Relaxed structures: LaAuIn3

Superlattices of LaAuIn3 and LaAgIn3 were built with (001) interfaces. Each has n planes of Au and then n of Ag, and n was varied. Each stands free: its atoms and lattice relaxed, so the two kinds of layer share one in-plane lattice. The two pure crystals are given unstrained, in the same structure.

LaAuIn3 (I4mm), relaxed in PBEsol (our DFT code):
{"group": "I4mm", "cell": {"a": 4.539, "c": 12.019}, "sites": [["Au", "2a", 0, 0, 0.3808], ["In", "2a", 0, 0, 0.598], ["In", "4b", 0, 0.5, 0.2514], ["La", "2a", 0, 0, 0.9943]]}

LaAuIn3 (I4mm), relaxed in vdW-DF3-opt1 (Quantum ESPRESSO):
{"group": "I4mm", "cell": {"a": 4.549, "c": 12.074}, "sites": [["Au", "2a", 0, 0, 0.3817], ["In", "2a", 0, 0, 0.5985], ["In", "4b", 0, 0.5, 0.2514], ["La", "2a", 0, 0, 0.993]]}

LaAuIn3 (I4mm), relaxed in HSE06 (our DFT code):
{"group": "I4mm", "cell": {"a": 4.575, "c": 12.163}, "sites": [["Au", "2a", 0, 0, 0.3809], ["In", "2a", 0, 0, 0.5975], ["In", "4b", 0, 0.5, 0.2515], ["La", "2a", 0, 0, 0.9945]]}

La2AgAuIn6 (P4mm), 1 + 1 superlattice, relaxed in PBEsol (our DFT code):
{"group": "P4mm", "cell": {"a": 4.554, "c": 11.959}, "sites": [["Ag", "1a", 0, 0, 0.3787], ["Au", "1b", 0.5, 0.5, 0.8796], ["In", "1a", 0, 0, 0.5967], ["In", "1b", 0.5, 0.5, 0.0976], ["In", "2c", 0, 0.5, 0.251], ["In", "2c", 0, 0.5, 0.7513], ["La", "1a", 0, 0, 0.9953], ["La", "1b", 0.5, 0.5, 0.4991]]}

La2AgAuIn6 (P4mm), 1 + 1 superlattice, relaxed in vdW-DF3-opt1 (Quantum ESPRESSO):
{"group": "P4mm", "cell": {"a": 4.562, "c": 12.016}, "sites": [["Ag", "1a", 0, 0, 0.3794], ["Au", "1b", 0.5, 0.5, 0.8806], ["In", "1a", 0, 0, 0.5968], ["In", "1b", 0.5, 0.5, 0.0981], ["In", "2c", 0, 0.5, 0.2512], ["In", "2c", 0, 0.5, 0.7512], ["La", "1a", 0, 0, 0.9943], ["La", "1b", 0.5, 0.5, 0.4977]]}

La2AgAuIn6 (P4mm), 1 + 1 superlattice, relaxed in HSE06 (our DFT code):
{"group": "P4mm", "cell": {"a": 4.583, "c": 12.168}, "sites": [["Ag", "1a", 0, 0, 0.3799], ["Au", "1b", 0.5, 0.5, 0.8803], ["In", "1a", 0, 0, 0.5971], ["In", "1b", 0.5, 0.5, 0.0966], ["In", "2c", 0, 0.5, 0.2499], ["In", "2c", 0, 0.5, 0.7519], ["La", "1a", 0, 0, 0.9949], ["La", "1b", 0.5, 0.5, 0.4992]]}

La2AgAuIn6 (P4mm), 2 + 2 superlattice, relaxed in r2SCAN (our DFT code):
{"group": "P4mm", "cell": {"a": 4.582, "c": 24.323}, "sites": [["Ag", "1a", 0, 0, 0.1897], ["Ag", "1b", 0.5, 0.5, 0.4401], ["Au", "1a", 0, 0, 0.6906], ["Au", "1b", 0.5, 0.5, 0.9402], ["In", "1a", 0, 0, 0.2982], ["In", "1a", 0, 0, 0.7989], ["In", "1b", 0.5, 0.5, 0.0485], ["In", "1b", 0.5, 0.5, 0.5486], ["In", "2c", 0, 0.5, 0.1251], ["In", "2c", 0, 0.5, 0.3756], ["In", "2c", 0, 0.5, 0.626], ["In", "2c", 0, 0.5, 0.8756], ["La", "1a", 0, 0, 0.4993], ["La", "1a", 0, 0, 0.9969], ["La", "1b", 0.5, 0.5, 0.2487], ["La", "1b", 0.5, 0.5, 0.7472]]}

La2AgAuIn6 (P4mm), 2 + 2 superlattice, relaxed in PBEsol (our DFT code):
{"group": "P4mm", "cell": {"a": 4.534, "c": 24.106}, "sites": [["Ag", "1a", 0, 0, 0.1899], ["Ag", "1b", 0.5, 0.5, 0.44], ["Au", "1a", 0, 0, 0.6905], ["Au", "1b", 0.5, 0.5, 0.9404], ["In", "1a", 0, 0, 0.2981], ["In", "1a", 0, 0, 0.7987], ["In", "1b", 0.5, 0.5, 0.0487], ["In", "1b", 0.5, 0.5, 0.5482], ["In", "2c", 0, 0.5, 0.1254], ["In", "2c", 0, 0.5, 0.3756], ["In", "2c", 0, 0.5, 0.6256], ["In", "2c", 0, 0.5, 0.8755], ["La", "1a", 0, 0, 0.4993], ["La", "1a", 0, 0, 0.9972], ["La", "1b", 0.5, 0.5, 0.2491], ["La", "1b", 0.5, 0.5, 0.7472]]}

La2AgAuIn6 (P4mm), 2 + 2 superlattice, relaxed in vdW-DF3-opt1 (Quantum ESPRESSO):
{"group": "P4mm", "cell": {"a": 4.544, "c": 24.207}, "sites": [["Ag", "1a", 0, 0, 0.1902], ["Ag", "1b", 0.5, 0.5, 0.4402], ["Au", "1a", 0, 0, 0.6908], ["Au", "1b", 0.5, 0.5, 0.9408], ["In", "1a", 0, 0, 0.2982], ["In", "1a", 0, 0, 0.7989], ["In", "1b", 0.5, 0.5, 0.049], ["In", "1b", 0.5, 0.5, 0.5481], ["In", "2c", 0, 0.5, 0.1256], ["In", "2c", 0, 0.5, 0.3756], ["In", "2c", 0, 0.5, 0.6255], ["In", "2c", 0, 0.5, 0.8756], ["La", "1a", 0, 0, 0.4986], ["La", "1a", 0, 0, 0.997], ["La", "1b", 0.5, 0.5, 0.2486], ["La", "1b", 0.5, 0.5, 0.7468]]}

La2AgAuIn6 (P4mm), 2 + 2 superlattice, relaxed in HSE06 (our DFT code):
{"group": "P4mm", "cell": {"a": 4.571, "c": 24.447}, "sites": [["Ag", "1a", 0, 0, 0.1898], ["Ag", "1b", 0.5, 0.5, 0.4407], ["Au", "1a", 0, 0, 0.6909], ["Au", "1b", 0.5, 0.5, 0.9401], ["In", "1a", 0, 0, 0.298], ["In", "1a", 0, 0, 0.7986], ["In", "1b", 0.5, 0.5, 0.0478], ["In", "1b", 0.5, 0.5, 0.5489], ["In", "2c", 0, 0.5, 0.1245], ["In", "2c", 0, 0.5, 0.3754], ["In", "2c", 0, 0.5, 0.6263], ["In", "2c", 0, 0.5, 0.8755], ["La", "1a", 0, 0, 0.5], ["La", "1a", 0, 0, 0.9968], ["La", "1b", 0.5, 0.5, 0.2489], ["La", "1b", 0.5, 0.5, 0.7478]]}

LaAgIn3 (I4mm), relaxed in PBEsol (our DFT code):
{"group": "I4mm", "cell": {"a": 4.542, "c": 12.026}, "sites": [["Ag", "2a", 0, 0, 0.3791], ["In", "2a", 0, 0, 0.5961], ["In", "4b", 0, 0.5, 0.2509], ["La", "2a", 0, 0, 0.9987]]}

LaAgIn3 (I4mm), relaxed in vdW-DF3-opt1 (Quantum ESPRESSO):
{"group": "I4mm", "cell": {"a": 4.556, "c": 12.056}, "sites": [["Ag", "2a", 0, 0, 0.3796], ["In", "2a", 0, 0, 0.5963], ["In", "4b", 0, 0.5, 0.2511], ["La", "2a", 0, 0, 0.9977]]}

LaAgIn3 (I4mm), relaxed in HSE06 (our DFT code):
{"group": "I4mm", "cell": {"a": 4.58, "c": 12.234}, "sites": [["Ag", "2a", 0, 0, 0.3799], ["In", "2a", 0, 0, 0.596], ["In", "4b", 0, 0.5, 0.2504], ["La", "2a", 0, 0, 0.9991]]}
